Relaxed structures: P-6m2 ZrTe(10-10) on Fm-3m NaBr(100)

5 cells of ZrTe(10-10) on 4 of NaBr(100), with [1-21-6] along [011]; the film is strained by −1.6% and −3.8% in the plane and +3.0% along its normal. The learned potential PET-MAD placed the film on the substrate, for up to three pairs of terminations. DFT then relaxed up to 6 Å on each side of the interface, with the rest of the substrate held and the rest of the film rigid, and the same atoms of each slab alone.

The interface (28 Br, 28 Na, 20 Te and 20 Zr atoms), relaxed in r2SCAN+rVV10:
96
Lattice="8.3299 0 0 0 8.3299 0 0 0 46.08" pbc="T T F"
Br 2.084 2.077 6.772
Br 6.249 2.077 6.772
Br 2.084 6.242 6.772
Br 6.249 6.242 6.772
Na 0.003 4.162 6.902
Na 4.168 4.162 6.902
Na 0.003 8.327 6.902
Na 4.168 8.327 6.902
Na 2.091 2.085 9.763
Na 6.256 2.085 9.763
Br 0 4.162 9.8
Br 4.165 4.162 9.8
Na 2.091 6.25 9.763
Na 6.256 6.25 9.763
Br 0 8.327 9.8
Br 4.165 8.327 9.8
Na 0 0 12.733
Na 4.165 0 12.733
Br 2.083 2.083 12.733
Br 6.247 2.083 12.733
Na 0 4.165 12.733
Na 4.165 4.165 12.733
Br 2.083 6.247 12.733
Br 6.247 6.247 12.733
Br 0 0 15.678
Br 4.165 0 15.678
Na 2.083 2.083 15.678
Na 6.247 2.083 15.678
Br 0 4.165 15.678
Br 4.165 4.165 15.678
Na 2.083 6.247 15.678
Na 6.247 6.247 15.678
Na 0 0 18.623
Na 4.165 0 18.623
Br 2.083 2.083 18.623
Br 6.247 2.083 18.623
Na 0 4.165 18.623
Na 4.165 4.165 18.623
Br 2.083 6.247 18.623
Br 6.247 6.247 18.623
Br 0.003 0.005 21.556
Br 4.157 0.005 21.554
Na 2.081 2.091 21.591
Na 6.248 2.091 21.564
Br 0.004 4.173 21.56
Br 4.156 4.171 21.56
Na 6.244 6.249 21.567
Na 2.079 6.252 21.595
Na 4.156 0.015 24.45
Na 8.325 0.005 24.458
Br 6.276 2.089 24.487
Na 0.002 4.171 24.479
Na 4.154 4.183 24.475
Br 6.21 6.244 24.498
Br 2.108 2.103 24.573
Br 2.045 6.266 24.585
Te 2.064 0.206 28.101
Te 5.38 1.868 28.126
Te 0.385 3.542 28.066
Te 3.742 5.204 28.076
Te 7.074 6.883 28.119
Zr 7.894 1.047 29.381
Zr 2.888 2.713 29.374
Zr 6.228 4.374 29.378
Zr 1.237 6.033 29.372
Zr 4.563 7.699 29.382
Te 6.228 0.209 31.572
Te 1.23 1.876 31.568
Te 4.56 3.54 31.566
Te 7.896 5.208 31.566
Te 2.896 6.871 31.568
Zr 3.728 1.041 32.713
Zr 7.06 2.71 32.713
Zr 2.063 4.373 32.713
Zr 5.396 6.038 32.713
Zr 0.398 7.706 32.713
Te 2.062 0.208 34.943
Te 5.394 1.874 34.943
Te 0.397 3.54 34.943
Te 3.728 5.206 34.943
Te 7.06 6.872 34.943
Zr 7.896 1.042 36.106
Zr 2.898 2.708 36.106
Zr 6.23 4.374 36.106
Zr 1.232 6.04 36.106
Zr 4.564 7.706 36.106
Te 6.23 0.211 38.338
Te 1.232 1.877 38.338
Te 4.564 3.543 38.338
Te 7.896 5.209 38.338
Te 2.898 6.875 38.338
Zr 3.731 1.046 39.309
Zr 7.063 2.712 39.309
Zr 2.065 4.378 39.309
Zr 5.397 6.044 39.309
Zr 0.399 7.71 39.309

The strained slab of P-6m2 ZrTe(10-10) alone (20 Te and 20 Zr atoms), relaxed in r2SCAN+rVV10:
40
Lattice="8.3299 0 0 0 8.3299 0 0 0 25.6" pbc="T T F"
Te 2.065 0.21 7.229
Te 5.397 1.876 7.229
Te 0.399 3.542 7.23
Te 3.731 5.208 7.23
Te 7.063 6.874 7.229
Zr 7.896 1.043 8.513
Zr 2.898 2.709 8.513
Zr 6.23 4.375 8.513
Zr 1.232 6.041 8.513
Zr 4.564 7.707 8.513
Te 6.23 0.21 10.704
Te 1.232 1.876 10.704
Te 4.564 3.542 10.704
Te 7.896 5.208 10.704
Te 2.898 6.874 10.704
Zr 3.731 1.043 11.846
Zr 7.063 2.709 11.846
Zr 2.065 4.375 11.846
Zr 5.397 6.041 11.846
Zr 0.399 7.707 11.846
Te 2.065 0.21 14.076
Te 5.397 1.876 14.076
Te 0.399 3.542 14.076
Te 3.731 5.208 14.076
Te 7.063 6.874 14.076
Zr 7.898 1.044 15.239
Zr 2.9 2.71 15.239
Zr 6.232 4.376 15.239
Zr 1.234 6.042 15.239
Zr 4.566 7.708 15.239
Te 6.232 0.212 17.471
Te 1.235 1.878 17.471
Te 4.566 3.544 17.471
Te 7.899 5.21 17.471
Te 2.901 6.876 17.471
Zr 3.734 1.048 18.442
Zr 7.066 2.714 18.442
Zr 2.068 4.38 18.442
Zr 5.4 6.046 18.442
Zr 0.402 7.712 18.442
